Relaxed point defects in RbTmW2O8 (C2/c)

Each is one defect in a periodic cell, named by the atoms that it adds and removes. Nearby atoms may have rearranged, and its site needn't be the most stable one. Unless it was free, the lattice is the bulk crystal's, which may come from another functional.

Tm in place of one O atom (O63Rb8Tm9W16, charge +2, atomic moments summing to 1 μB), loosely relaxed in r2SCAN:
96
Lattice="-10.6431 0 0.0013 -0.8771 0 -11.4165 4.883 -10.3351 -5.7089" pbc="T T T"
O -0.983 -9.345 -16.237
Tm -2.631 -8.059 -15.729
W 0.582 -10.326 -15.614
O -4.21 -9.621 -15.315
O -0.016 -6.767 -14.952
O 3.79 -9.623 -14.622
O -3.351 -6.38 -14.452
O 1.141 -9.203 -14.076
O -6.037 -5.876 -13.939
O -2.055 -8.747 -13.576
O 2.009 -6.023 -13.138
W 2.448 -10.33 -12.963
W -2.733 -5.252 -12.985
Rb -5.019 -8.295 -12.877
Tm 0.442 -7.531 -12.818
Rb 0.296 -3.334 -12.846
Tm -4.623 -2.614 -12.834
W -1.822 -10.319 -12.713
W -7.134 -5.135 -12.733
O -1.219 -6.072 -12.519
O -2.639 -3.57 -12.158
O 2.654 -8.719 -12.135
O -3.848 -5.945 -11.778
O -5.752 -4.06 -11.632
O -0.492 -9.167 -11.542
O -9.384 -1.137 -11.535
O -6.559 -6.297 -11.231
O -5.053 -1.331 -11.154
O -1.364 -1.131 -11.197
O -3.199 -9.582 -11.095
O -8.456 -4.439 -11.043
O 1.005 -6.849 -10.652
O -5.861 -9.473 -10.372
O -0.422 -4.385 -10.297
W -5.205 -5.173 -10.108
W -4.352 -10.318 -9.963
W 0.113 -10.281 -10.041
Tm 3.22 -7.937 -10.023
Rb -2.078 -7.189 -9.98
W -10.619 -0.117 -10.026
Tm -1.971 -2.883 -9.923
Rb -7.459 -2.101 -9.864
W 1.113 -5.206 -9.846
O 1.712 -9.556 -9.707
O -3.702 -4.266 -9.722
O -5.054 -6.777 -9.271
O 0.097 -1.732 -9.183
O -6.284 -4.391 -8.913
O -0.758 -9.316 -8.796
O -3.038 -1.175 -8.841
O 2.499 -6.246 -8.719
O -3.853 -9.079 -8.465
O -8.994 -3.997 -8.349
O -5.638 -0.707 -8.253
O -0.243 -5.899 -8.204
O 3.815 -8.651 -7.789
O -1.602 -3.589 -7.832
O -2.851 -6.136 -7.43
O -8.195 -0.902 -7.38
Tm -4.616 -7.433 -7.152
W -7.59 -5.01 -7.234
Rb 1.142 -7.921 -7.13
Rb -4.491 -3.125 -7.137
Tm -9.915 -2.36 -7.103
W 3.919 -10.295 -6.997
W -1.372 -5.202 -7.003
O -0.929 -0.888 -6.854
Tm -0.437 -10.237 -6.801
O -6.096 -5.909 -6.791
O -2.237 -9.007 -6.371
O -7.405 -3.422 -6.387
O -5.166 -9.312 -5.955
O 1.97 -5.757 -6.023
O -3.507 -0.753 -6.033
O -0.054 -4.057 -5.9
O -0.775 -6.362 -5.503
O 2.595 -9.583 -5.361
O -2.726 -4.508 -5.393
O -6.08 -1.105 -5.403
O -3.996 -6.88 -4.995
O -9.44 -1.599 -5.028
O -5.291 -4.273 -4.571
W 0.577 -5.2 -4.387
Rb -6.954 -7.197 -4.264
Rb -1.642 -2.058 -4.307
W -3.826 -5.241 -4.196
Tm -6.926 -2.809 -4.218
O -8.616 -4.217 -3.968
O -0.571 -4.496 -3.207
O -4.755 -1.406 -3.097
O -7.884 -1.116 -3.036
O -3.15 -4.12 -2.76
O 0.187 -0.727 -2.452
O -6.48 -3.511 -2.109
O -2.475 -0.795 -1.772
W -8.064 -0.076 -1.474

Tm in place of one O atom (O63Rb8Tm9W16, charge +4, atomic moments summing to 0.9 μB), loosely relaxed in r2SCAN:
96
Lattice="-10.6431 0 0.0013 -0.8771 0 -11.4165 4.883 -10.3351 -5.7089" pbc="T T T"
O -0.917 -9.329 -16.243
Tm -2.661 -8.018 -15.708
W 0.561 -10.304 -15.609
O -4.172 -9.652 -15.284
O -0.04 -6.786 -14.952
O 3.788 -9.635 -14.662
O -3.373 -6.382 -14.45
O 1.07 -9.175 -14.172
O -6.057 -5.835 -13.946
O -2.032 -8.74 -13.583
O 1.989 -5.989 -13.15
W -2.742 -5.262 -12.992
Rb -5.042 -8.262 -12.89
Rb 0.288 -3.391 -12.851
Tm 0.432 -7.491 -12.814
Tm -4.587 -2.649 -12.839
W -1.803 -10.309 -12.718
W -7.155 -5.101 -12.741
O -1.232 -6.076 -12.511
O 2.641 -8.733 -12.206
O -2.641 -3.576 -12.152
O -3.865 -5.938 -11.788
O -5.762 -4.029 -11.628
O -0.463 -9.16 -11.537
O -9.401 -1.222 -11.506
O -6.58 -6.276 -11.255
O -3.186 -9.526 -11.116
O -4.972 -1.29 -11.14
O -1.347 -1.119 -11.145
O -8.463 -4.434 -11.032
O 1.039 -6.863 -10.657
O -5.872 -9.506 -10.378
O -0.427 -4.42 -10.305
W -5.233 -5.168 -10.113
W -4.321 -10.258 -9.973
W 0.116 -10.248 -10.037
Tm 3.227 -7.911 -10.043
Rb -2.085 -7.159 -9.978
W -10.569 -0.171 -9.979
Tm -1.969 -2.954 -9.926
Rb -7.445 -2.122 -9.854
W 1.117 -5.218 -9.84
O 1.737 -9.582 -9.739
O -3.714 -4.289 -9.718
O -5.132 -6.786 -9.287
O 0.138 -1.746 -9.115
O -6.299 -4.385 -8.915
O -3.091 -1.175 -8.941
O -0.729 -9.28 -8.779
O 2.502 -6.257 -8.706
O -3.916 -9.011 -8.473
O -9.005 -4.004 -8.353
O -5.636 -0.693 -8.292
O -0.242 -5.907 -8.196
O -1.62 -3.596 -7.837
O 3.842 -8.681 -7.712
O -2.854 -6.146 -7.438
O -8.174 -0.883 -7.366
W -2.415 -0.007 -7.308
Tm -4.644 -7.365 -7.163
W -7.618 -5.009 -7.225
Rb 1.141 -7.956 -7.131
Rb -4.513 -3.135 -7.14
W -1.377 -5.206 -7.006
Tm -9.848 -2.388 -7.045
W 3.929 -10.322 -6.942
O -0.931 -0.882 -6.863
O -6.101 -5.856 -6.768
O -2.242 -9.15 -6.371
O -7.489 -3.404 -6.383
O -3.502 -0.748 -6.11
O -4.973 -9.376 -6.005
O 1.952 -5.777 -6.025
O -0.06 -4.065 -5.896
O -0.796 -6.383 -5.506
O 2.623 -9.634 -5.383
O -2.744 -4.51 -5.403
O -6.07 -1.087 -5.389
O -4.002 -6.882 -4.993
O -9.346 -1.586 -4.956
O -5.31 -4.241 -4.574
W 0.56 -5.215 -4.387
Rb -6.961 -7.17 -4.263
Rb -1.609 -2.063 -4.338
W -3.851 -5.225 -4.207
Tm -6.978 -2.796 -4.218
O -8.629 -4.24 -3.967
O -0.585 -4.51 -3.21
O -4.761 -1.345 -3.026
O -7.785 -0.985 -2.961
O -3.15 -4.115 -2.777
O -10.269 -0.719 -2.309
O -6.501 -3.46 -2.096
O -2.356 -0.877 -1.835
W -8.334 -0.05 -1.428
Tm -5.427 -0.006 -1.163

Tm in place of one Rb atom (O64Rb7Tm9W16, charge +2), loosely relaxed in r2SCAN:
96
Lattice="-10.6431 0 0.0013 -0.8771 0 -11.4165 4.883 -10.3351 -5.7089" pbc="T T T"
O -0.961 -9.426 -16.042
W -5.772 -10.302 -15.81
O -4.297 -9.363 -15.316
O -0.052 -6.756 -14.919
O -6.843 -9.555 -14.597
O -3.37 -6.434 -14.393
O 1.116 -9.198 -14.124
O -5.903 -6.191 -13.793
O -2.434 -8.669 -13.551
O 2.081 -6.011 -13.141
W 2.427 -10.305 -12.99
W -2.604 -5.103 -12.991
Tm -4.406 -7.799 -12.949
W -1.985 -10.306 -12.758
Tm 0.508 -7.528 -12.801
Rb 0.423 -3.118 -12.824
W -7.025 -5.243 -12.68
O -1.154 -6.037 -12.535
O 2.561 -8.669 -12.148
O -2.48 -3.617 -12.023
O -3.754 -6.083 -11.861
O -9.257 -0.698 -11.752
O -0.601 -9.162 -11.668
O -5.682 -4.127 -11.599
O -3.525 -9.351 -11.285
O -6.429 -6.425 -11.209
O -1.304 -1.114 -11.226
O -8.345 -4.495 -11.058
O -4.621 -1.602 -10.761
O 0.98 -6.82 -10.658
O -5.965 -9.496 -10.305
O -0.33 -4.293 -10.278
W -4.415 -10.285 -9.955
Tm 3.08 -8 -10.001
W -5.133 -5.207 -10.042
Rb -7.444 -2.045 -9.998
Rb -2.004 -7.166 -9.946
Tm -1.961 -2.8 -9.926
W -4.35 -0.016 -9.929
W 1.165 -5.177 -9.841
O 1.492 -9.517 -9.714
O -3.619 -4.323 -9.691
O -10.479 -1.607 -9.284
O -4.888 -6.796 -9.219
O -1.089 -9.594 -8.952
O -6.244 -4.448 -8.878
O -2.998 -1.138 -8.791
O 2.465 -6.29 -8.716
O -3.76 -9.203 -8.457
O -8.95 -4.014 -8.333
O -0.23 -5.878 -8.19
O -5.73 -0.633 -8.233
O 3.585 -8.765 -7.905
O -1.468 -3.487 -7.817
O -8.302 -0.938 -7.481
O -2.843 -5.969 -7.417
Rb 0.752 -8.301 -7.164
W -7.601 -5.153 -7.193
Tm 0.644 -2.34 -7.166
Tm -4.426 -7.521 -7.124
Rb -4.51 -3.118 -7.132
W -1.321 -5.132 -6.997
O -6.129 -6.096 -6.808
O -0.952 -0.832 -6.841
O -2.285 -8.673 -6.509
O -7.324 -3.58 -6.344
O -3.575 -0.722 -6.103
O 1.901 -5.869 -5.999
O -5.422 -9.184 -5.929
O -0.014 -4.021 -5.851
O -0.783 -6.298 -5.492
O -6.374 -1.048 -5.52
O 2.524 -9.621 -5.403
O -2.714 -4.412 -5.323
O -9.428 -1.539 -5.086
O -3.887 -6.831 -5.002
O -5.332 -4.44 -4.517
W -4.907 -0.007 -4.457
Tm -1.734 -8.01 -4.425
W 0.605 -5.196 -4.379
Rb -6.955 -7.212 -4.296
Tm -6.893 -2.816 -4.257
Rb -1.71 -2.016 -4.301
W -3.777 -5.213 -4.149
O -8.597 -4.235 -3.929
O -4.777 -1.672 -3.664
O -0.586 -4.483 -3.17
O -7.896 -1.129 -3.097
O -3.217 -4.094 -2.619
O 0.102 -0.724 -2.539
O -6.252 -3.638 -2.142
O -2.5 -0.964 -1.75
W -7.329 -0.001 -1.599
Tm -4.211 -2.366 -1.463
W -1.029 -0.003 -1.351
O -5.817 -0.871 -1.186

Tm in place of one W atom (O64Rb8Tm9W15, charge -3), loosely relaxed in r2SCAN:
96
Lattice="-10.6431 0 0.0013 -0.8771 0 -11.4165 4.883 -10.3351 -5.7089" pbc="T T T"
O -0.945 -9.534 -16.055
Tm -2.476 -8.023 -15.698
O -4.094 -9.481 -15.429
O -0.169 -6.794 -14.975
O -6.684 -9.581 -14.737
O -3.357 -6.32 -14.472
O 1.063 -9.112 -14.248
O -6.077 -5.923 -13.915
O -2.055 -8.697 -13.565
O 1.942 -5.91 -13.165
Tm 2.573 -10.303 -12.966
W -2.764 -5.193 -12.954
Rb -5.01 -8.354 -12.86
Tm 0.517 -7.593 -12.768
Rb 0.366 -3.101 -12.838
W -1.836 -10.301 -12.721
W -7.155 -5.137 -12.717
O -1.263 -6.06 -12.531
O -2.577 -3.576 -12.129
O 2.429 -8.41 -12.01
O -3.877 -5.938 -11.759
O -0.511 -9.208 -11.58
O -5.792 -4.038 -11.606
O -1.248 -1.148 -11.266
O -6.575 -6.283 -11.21
O -3.231 -9.566 -11.073
O -8.486 -4.406 -11.047
O -4.53 -1.626 -10.826
O 0.774 -6.743 -10.63
O -5.82 -9.477 -10.288
O -0.456 -4.241 -10.274
W -10.475 -0.043 -10.179
Tm 3.123 -8.005 -10.06
W -5.223 -5.193 -10.096
Rb -2.056 -7.254 -9.976
Tm -2.135 -2.784 -10.026
Rb -7.398 -1.993 -10.001
W -4.256 -0.025 -9.908
W 1.04 -5.135 -9.848
O -3.721 -4.298 -9.7
O 1.523 -9.446 -9.534
O -4.997 -6.784 -9.253
O -10.308 -1.643 -9.328
O -1.063 -9.672 -8.9
O -6.317 -4.429 -8.902
O -3.04 -1.208 -8.888
O 2.405 -6.294 -8.762
O -3.733 -9.18 -8.404
O -9.004 -4.032 -8.339
O -0.298 -5.873 -8.199
O -5.621 -0.735 -8.19
O 3.718 -8.716 -7.878
O -1.652 -3.549 -7.877
O -8.217 -0.843 -7.463
O -2.903 -6.036 -7.427
W -2.258 -10.259 -7.333
W -7.663 -5.159 -7.243
Rb 0.753 -8.289 -7.147
Tm -4.514 -7.539 -7.139
Rb -4.537 -3.105 -7.127
Tm -9.854 -2.265 -7.083
W 3.906 -10.319 -7.046
W -1.409 -5.122 -7.015
O -6.163 -6.068 -6.838
O -0.613 -0.917 -6.682
O -2.174 -8.648 -6.447
O -7.428 -3.572 -6.393
O 1.874 -5.915 -6.054
O -5.355 -9.205 -5.96
O -0.055 -4.037 -5.901
O -3.596 -0.87 -5.766
O -0.828 -6.303 -5.506
O -6.264 -1.135 -5.501
O 2.583 -9.61 -5.442
O -2.751 -4.436 -5.355
O -4.061 -6.796 -4.998
O -9.226 -1.674 -4.947
O -5.354 -4.306 -4.568
W -4.697 -0.134 -4.466
W 0.529 -5.197 -4.39
Rb -6.986 -7.239 -4.286
Tm -6.994 -2.769 -4.257
Rb -1.608 -2.066 -4.292
W -3.85 -5.19 -4.158
W -9.183 -0.015 -4.163
O -8.603 -4.314 -3.975
O -4.757 -1.696 -3.487
O -0.566 -4.437 -3.19
O -7.843 -1.136 -3.013
O -3.271 -4.062 -2.651
O 0.135 -0.743 -2.528
O -6.437 -3.515 -2.121
O -2.454 -0.911 -1.783
Tm -4.129 -2.352 -1.438
O -5.718 -0.863 -1.084
O -8.301 -0.679 -0.414

Tm in place of one W atom (O64Rb8Tm9W15, charge -2, atomic moments summing to 0.8 μB), loosely relaxed in r2SCAN:
96
Lattice="-10.6431 0 0.0013 -0.8771 0 -11.4165 4.883 -10.3351 -5.7089" pbc="T T T"
O -0.94 -9.525 -16.054
Tm -2.485 -8.016 -15.708
O -4.1 -9.486 -15.426
O -0.172 -6.799 -14.981
O -6.682 -9.572 -14.697
O -3.353 -6.318 -14.468
O 1.048 -9.109 -14.227
O -6.073 -5.913 -13.92
O -2.039 -8.694 -13.57
O 1.943 -5.914 -13.169
Tm 2.514 -10.211 -12.981
Rb -4.978 -8.294 -12.871
W -2.768 -5.181 -12.95
Tm 0.473 -7.562 -12.782
Rb 0.361 -3.103 -12.841
W -1.821 -10.296 -12.724
W -7.157 -5.136 -12.719
O -1.265 -6.048 -12.529
O -2.585 -3.563 -12.128
O 2.425 -8.389 -12.013
O -3.875 -5.929 -11.755
O -0.516 -9.208 -11.583
O -5.793 -4.038 -11.6
O -6.577 -6.283 -11.213
O -1.236 -1.146 -11.247
O -3.252 -9.58 -11.078
O -8.494 -4.415 -11.056
O -4.52 -1.633 -10.808
O 0.754 -6.745 -10.639
O -5.878 -9.547 -10.365
O -0.457 -4.229 -10.274
Tm 3.129 -8.001 -10.057
W -5.225 -5.199 -10.095
W -10.486 -0.046 -10.149
Rb -2.064 -7.259 -9.972
Tm -2.146 -2.781 -10.017
Rb -7.391 -2.002 -10.016
W 1.027 -5.144 -9.865
W -4.26 -0.025 -9.911
O -3.72 -4.308 -9.688
O 1.519 -9.433 -9.537
O -5.014 -6.799 -9.259
O -10.327 -1.631 -9.241
O -1.079 -9.691 -8.907
O -6.318 -4.437 -8.896
O -3.023 -1.185 -8.873
O 2.394 -6.3 -8.762
O -3.759 -9.193 -8.422
O -8.98 -4.042 -8.361
O -0.302 -5.851 -8.202
O -5.615 -0.736 -8.195
O 3.72 -8.72 -7.883
O -1.622 -3.497 -7.838
O -8.206 -0.846 -7.464
O -2.903 -6.01 -7.435
W -2.275 -10.276 -7.339
W -7.651 -5.187 -7.253
Rb 0.742 -8.292 -7.151
Tm -4.498 -7.541 -7.134
Rb -4.538 -3.107 -7.126
Tm -9.666 -2.4 -7.091
W 3.908 -10.314 -7.037
W -1.408 -5.105 -7.011
O -6.148 -6.067 -6.828
O -0.559 -0.942 -6.694
O -2.19 -8.656 -6.468
O -7.478 -3.566 -6.409
O 1.881 -5.924 -6.061
O -5.356 -9.203 -5.935
O -0.031 -4.033 -5.9
O -3.576 -0.844 -5.773
O -0.829 -6.291 -5.515
O -6.251 -1.143 -5.508
O 2.585 -9.609 -5.432
O -2.745 -4.431 -5.349
O -4.033 -6.803 -4.998
O -9.289 -1.673 -4.98
O -5.351 -4.317 -4.58
W -4.696 -0.131 -4.456
W 0.536 -5.197 -4.387
Rb -6.984 -7.231 -4.279
Tm -6.968 -2.786 -4.252
W -3.844 -5.195 -4.156
Rb -1.636 -2.095 -4.247
W -9.208 -0.018 -4.172
O -8.596 -4.312 -3.982
O -4.727 -1.7 -3.491
O -0.559 -4.438 -3.191
O -7.868 -1.148 -3.037
O -3.265 -4.057 -2.653
O 0.127 -0.74 -2.529
O -6.442 -3.514 -2.123
O -2.452 -0.909 -1.763
Tm -4.126 -2.353 -1.431
O -5.73 -0.869 -1.089
O -8.312 -0.684 -0.406

W in place of one O atom (O63Rb8Tm8W17, charge +2), loosely relaxed in r2SCAN:
96
Lattice="-10.6431 0 0.0013 -0.8771 0 -11.4165 4.883 -10.3351 -5.7089" pbc="T T T"
O -0.848 -9.469 -16.021
Tm -2.415 -7.926 -15.612
O -3.996 -9.522 -15.288
O -0.222 -6.82 -14.985
O -6.791 -9.601 -14.633
O -3.387 -6.297 -14.463
O 1.165 -9.215 -14.094
O -6.082 -5.893 -13.922
O -1.982 -8.685 -13.525
O 1.955 -6.008 -13.138
W 2.58 -10.301 -12.996
W -2.815 -5.145 -12.965
Tm 0.336 -7.523 -12.853
Rb -4.967 -8.254 -12.831
Rb 0.318 -3.505 -12.846
W -1.822 -10.327 -12.744
W -7.164 -5.141 -12.723
O -1.286 -6.006 -12.553
O 2.717 -8.691 -12.155
O -2.622 -3.526 -12.132
O -3.895 -5.896 -11.764
O -0.492 -9.211 -11.61
O -5.812 -4.034 -11.6
O -1.048 -1.168 -11.39
O -6.59 -6.295 -11.223
O -3.217 -9.594 -10.987
O -8.502 -4.444 -11.031
O 0.889 -6.821 -10.709
O -4.418 -1.66 -10.696
O -5.865 -9.499 -10.356
O -0.471 -4.329 -10.287
W -5.238 -5.178 -10.093
Tm 3.171 -7.942 -10.046
Rb -2.096 -7.171 -10.021
Tm -2.11 -2.851 -10.012
Rb -7.42 -2.073 -9.986
W -10.371 -0.05 -9.975
W 1.039 -5.207 -9.853
W -4.268 -0.051 -9.862
O 1.558 -9.456 -9.673
O -3.723 -4.304 -9.682
O -5.041 -6.797 -9.272
O -10.282 -1.675 -9.227
O -1.122 -9.652 -9.023
O -6.331 -4.43 -8.894
O -2.888 -1.148 -8.764
O 2.397 -6.306 -8.737
O -9.034 -4.04 -8.356
O -3.921 -9.239 -8.25
O -0.304 -5.913 -8.214
O -5.62 -0.741 -8.247
O 3.769 -8.655 -7.903
O -1.58 -3.536 -7.885
O -2.91 -6.022 -7.465
O -8.236 -0.83 -7.411
W -2.006 -10.068 -7.309
W -7.694 -5.123 -7.234
Rb 0.832 -8.238 -7.148
Tm -4.567 -7.379 -7.116
Rb -4.534 -3.117 -7.136
Tm -9.825 -2.375 -7.104
W 3.747 -10.195 -6.996
W -1.404 -5.137 -7.036
O -6.183 -5.99 -6.797
O -0.835 -0.88 -6.823
O -7.539 -3.513 -6.387
O -2.086 -8.595 -6.32
O 1.86 -5.902 -6.053
O -3.459 -0.689 -6.062
O -5.18 -9.211 -5.871
O -0.059 -4.028 -5.909
O -0.827 -6.294 -5.532
O -6.184 -1.154 -5.532
O 2.646 -9.652 -5.38
O -2.771 -4.459 -5.378
O -4.084 -6.794 -4.987
O -9.31 -1.653 -4.984
O -5.375 -4.28 -4.584
W -4.748 -0.069 -4.476
W 0.51 -5.193 -4.419
Rb -6.991 -7.207 -4.255
Tm -6.993 -2.833 -4.251
Rb -1.738 -2.1 -4.336
W -3.872 -5.182 -4.172
W -9.271 -0.033 -4.199
O -8.62 -4.321 -3.976
O -4.674 -1.639 -3.562
O -0.599 -4.445 -3.24
O -3.286 -4.036 -2.668
O -8.047 -1.132 -2.748
O -0.07 -0.944 -2.609
O -6.487 -3.518 -2.13
O -2.57 -0.855 -1.774
Tm -4.079 -2.378 -1.42
W -9.304 -0.452 -1.231
O -5.692 -0.881 -0.973

W in place of one O atom (O63Rb8Tm8W17, charge +4), loosely relaxed in r2SCAN:
96
Lattice="-10.6431 0 0.0013 -0.8771 0 -11.4165 4.883 -10.3351 -5.7089" pbc="T T T"
O -0.888 -9.519 -15.985
Tm -2.429 -7.929 -15.574
O -4.131 -9.487 -15.315
O -0.339 -6.907 -15
O -6.754 -9.615 -14.537
O -3.445 -6.272 -14.494
O 1.175 -9.274 -14.043
O -6.126 -5.829 -13.97
O -1.956 -8.735 -13.418
O 1.939 -6.138 -13.186
W -2.873 -5.099 -13.012
Tm 0.227 -7.492 -12.897
Rb -4.897 -8.246 -12.827
W -7.262 -5.135 -12.787
Rb 0.266 -3.205 -12.84
O -1.379 -5.997 -12.58
O -2.704 -3.471 -12.177
O 2.483 -9.05 -11.869
O -3.986 -5.839 -11.834
O -5.892 -3.992 -11.665
O -9.243 -0.78 -11.712
O -0.38 -9.302 -11.516
O -6.623 -6.302 -11.306
O -1.251 -1.144 -11.206
O -8.591 -4.524 -11.121
O -2.985 -9.62 -10.753
O 0.679 -6.854 -10.766
O -4.4 -1.651 -10.699
W 1.09 -10.188 -10.61
O -5.681 -9.524 -10.413
O -0.547 -4.341 -10.347
W -5.314 -5.152 -10.182
W -10.449 -0.056 -10.108
Rb -2.241 -6.937 -10.039
Tm -2.155 -2.886 -10.035
Rb -7.455 -2.146 -10.043
Tm -7.138 -7.851 -9.875
W 0.936 -5.264 -9.938
W -4.269 -0.026 -9.869
W -1.268 -10.25 -9.843
O -3.792 -4.33 -9.727
O 1.936 -9.275 -9.372
O -5.152 -6.81 -9.323
O -10.353 -1.637 -9.243
O -6.41 -4.439 -8.978
O 2.343 -6.336 -8.797
O -2.886 -1.202 -8.734
O -1.226 -9.076 -8.553
O -9.11 -4.084 -8.455
O -5.679 -0.842 -8.261
O -3.787 -9.289 -8.155
O -0.355 -5.928 -8.229
O -1.612 -3.563 -7.891
O -6.684 -8.659 -7.763
O -2.971 -6.052 -7.464
O -8.352 -0.804 -7.491
W -2.111 -0.043 -7.468
W -7.787 -5.168 -7.308
Rb -4.601 -3.247 -7.196
Tm -9.815 -2.498 -7.18
Tm -4.669 -7.441 -7.087
W -1.466 -5.171 -7.051
W -6.786 -0.117 -7.096
W -2.314 -10.21 -7.041
Rb 0.839 -8.267 -7.048
W 3.947 -10.295 -6.926
O -6.235 -5.936 -6.853
O -0.705 -0.899 -6.814
O -7.739 -3.509 -6.481
O -2.157 -8.677 -6.16
O -3.24 -1.094 -6.153
O 1.807 -5.938 -6.1
O -0.073 -4.055 -5.897
O -5.345 -9.2 -5.783
O -6.388 -1.298 -5.605
O -0.883 -6.327 -5.543
O -2.773 -4.448 -5.39
O 2.622 -9.616 -5.342
O -4.185 -6.743 -5.022
O -5.383 -4.209 -4.64
O -9.125 -1.707 -4.611
W 0.441 -5.259 -4.431
Tm -7.153 -3.023 -4.354
Rb -7.02 -7.203 -4.294
W -3.91 -5.153 -4.208
Rb -1.513 -2.179 -4.225
O 1.999 -4.506 -3.971
W -9.241 -0.041 -3.918
O -4.602 -1.12 -3.645
O -0.609 -4.474 -3.229
O -3.327 -3.954 -2.714
O -10.442 -0.746 -2.461
O -6.674 -3.528 -2.201
O -2.418 -0.796 -1.74
Tm -4.031 -2.317 -1.389
O -5.71 -0.826 -1.071

W in place of one O atom (O63Rb8Tm8W17, charge +6), loosely relaxed in r2SCAN:
96
Lattice="-10.6431 0 0.0013 -0.8771 0 -11.4165 4.883 -10.3351 -5.7089" pbc="T T T"
O -0.904 -9.478 -16.026
W 0.588 -10.307 -15.584
Tm -2.536 -7.91 -15.633
O -4.121 -9.521 -15.289
O -0.378 -6.895 -14.989
O -6.77 -9.565 -14.559
O -3.424 -6.255 -14.466
O 1.142 -9.208 -14.097
O -6.1 -5.808 -13.938
O -2.073 -8.75 -13.464
W 2.734 -10.311 -13.194
O 1.963 -6.095 -13.177
W -2.84 -5.103 -12.997
Tm 0.276 -7.421 -12.896
Rb -4.93 -8.199 -12.81
Rb 0.263 -3.169 -12.835
W -7.23 -5.112 -12.749
Tm -4.774 -2.387 -12.718
O -1.335 -5.966 -12.556
O -2.724 -3.452 -12.153
O 2.398 -8.939 -11.911
O -3.949 -5.835 -11.814
O -5.84 -3.987 -11.618
O -9.179 -0.875 -11.622
O -0.515 -9.179 -11.462
O -6.586 -6.283 -11.274
O -1.215 -1.105 -11.249
O -8.57 -4.519 -11.106
O 0.721 -6.866 -10.728
O -4.345 -1.603 -10.684
W 1.084 -10.005 -10.64
O -3.169 -9.53 -10.613
O -5.869 -9.601 -10.438
O -0.524 -4.336 -10.34
W -5.261 -5.165 -10.142
W -10.456 -0.047 -10.084
Rb -2.201 -6.878 -10.038
Tm -2.105 -2.862 -10.008
Rb -7.433 -2.233 -9.979
W -1.316 -10.191 -9.933
W 0.959 -5.253 -9.922
Tm -7.129 -7.797 -9.842
O -3.754 -4.308 -9.701
O 1.986 -9.275 -9.335
O -5.091 -6.846 -9.295
O -10.445 -1.643 -9.242
O -6.367 -4.484 -8.935
O 2.343 -6.322 -8.756
O -2.905 -1.15 -8.724
O -1.451 -9.111 -8.524
O -9.097 -4.077 -8.438
O -5.664 -0.812 -8.304
O -0.364 -5.906 -8.222
O -1.569 -3.517 -7.863
O -6.667 -8.567 -7.721
O -8.378 -0.841 -7.584
O -2.987 -6.013 -7.457
W -7.794 -5.153 -7.266
Rb -4.59 -3.21 -7.174
Tm 0.723 -2.514 -7.196
W -6.841 -0.115 -7.189
Rb 0.756 -8.224 -7.101
Tm -4.681 -7.32 -7.001
W -1.466 -5.153 -7.043
W 3.916 -10.162 -6.833
O -6.227 -5.894 -6.772
O -0.773 -0.851 -6.828
O -7.741 -3.502 -6.451
O -2.389 -8.783 -6.261
O -3.316 -0.978 -6.151
O 1.794 -5.934 -6.072
O -0.106 -4.078 -5.886
O -5.247 -9.166 -5.786
O -0.914 -6.337 -5.551
O -6.585 -1.215 -5.59
O 2.629 -9.57 -5.402
O -2.795 -4.437 -5.372
O -4.128 -6.754 -4.957
O -9.43 -1.762 -4.943
O -5.392 -4.202 -4.612
W 0.421 -5.255 -4.415
Rb -7.02 -7.151 -4.263
Tm -7.152 -3.054 -4.314
Rb -1.636 -2.182 -4.263
W -3.908 -5.127 -4.168
W -9.417 -0.207 -4.108
O 1.969 -4.471 -3.944
O -4.69 -1.004 -3.756
O -0.624 -4.447 -3.222
O -7.604 -0.925 -3.031
O -3.307 -3.948 -2.701
O -10.127 -0.414 -2.391
O -6.622 -3.507 -2.16
O -2.255 -0.829 -1.811
W -7.125 -0.07 -1.283
O -5.581 -0.81 -0.942
